Relaxed crystal structures

GdNiO2 (P21/m), relaxed in r2SCAN:
{"group": "P2_1/m", "cell": {"a": 6.031, "b": 3.582, "c": 6.157, "beta": 110.35}, "sites": [["Gd", "2e", 0.0191, 0.25, 0.2548], ["Ni", "2e", 0.4914, 0.25, 0.8521], ["O", "2e", 0.1762, 0.25, 0.6579], ["O", "2e", 0.8032, 0.25, 0.8637]]}

Li6Ni9CoO20 (C2/m), relaxed in r2SCAN:
{"group": "C2/m", "cell": {"a": 22.857, "b": 2.794, "c": 11.435, "beta": 114.46}, "sites": [["Li", "4i", 0.2122, 0, 0.1751], ["Li", "4i", 0.4053, 0, 0.5559], ["Li", "4i", 0.4111, 0, 0.0657], ["Ni", "2a", 0, 0, 0], ["Ni", "4i", 0.2005, 0, 0.9027], ["Ni", "4i", 0.2024, 0, 0.401], ["Ni", "4i", 0.401, 0, 0.2994], ["Ni", "4i", 0.4013, 0, 0.7978], ["Co", "2c", 0, 0, 0.5], ["O", "4i", 0.0893, 0, 0.5804], ["O", "4i", 0.0902, 0, 0.0772], ["O", "4i", 0.1115, 0, 0.8267], ["O", "4i", 0.1134, 0, 0.3297], ["O", "4i", 0.2933, 0, 0.4878], ["O", "4i", 0.2922, 0, 0.9779], ["O", "4i", 0.3024, 0, 0.2057], ["O", "4i", 0.3021, 0, 0.7127], ["O", "4i", 0.4978, 0, 0.3906], ["O", "4i", 0.4978, 0, 0.8905]]}

GdNi2Hg (Pmma), relaxed in r2SCAN:
{"group": "Pmma", "cell": {"a": 4.98, "b": 3.991, "c": 7.027}, "sites": [["Gd", "2e", 0.25, 0, 0.2792], ["Ni", "2b", 0, 0.5, 0], ["Ni", "2e", 0.25, 0, 0.9033], ["Hg", "2f", 0.25, 0.5, 0.6465]]}

GdNi2Cd (Pmma), relaxed in r2SCAN:
{"group": "Pmma", "cell": {"a": 5.005, "b": 3.996, "c": 7.047}, "sites": [["Gd", "2e", 0.25, 0, 0.2722], ["Ni", "2b", 0, 0.5, 0], ["Ni", "2e", 0.25, 0, 0.8998], ["Cd", "2f", 0.25, 0.5, 0.6463]]}
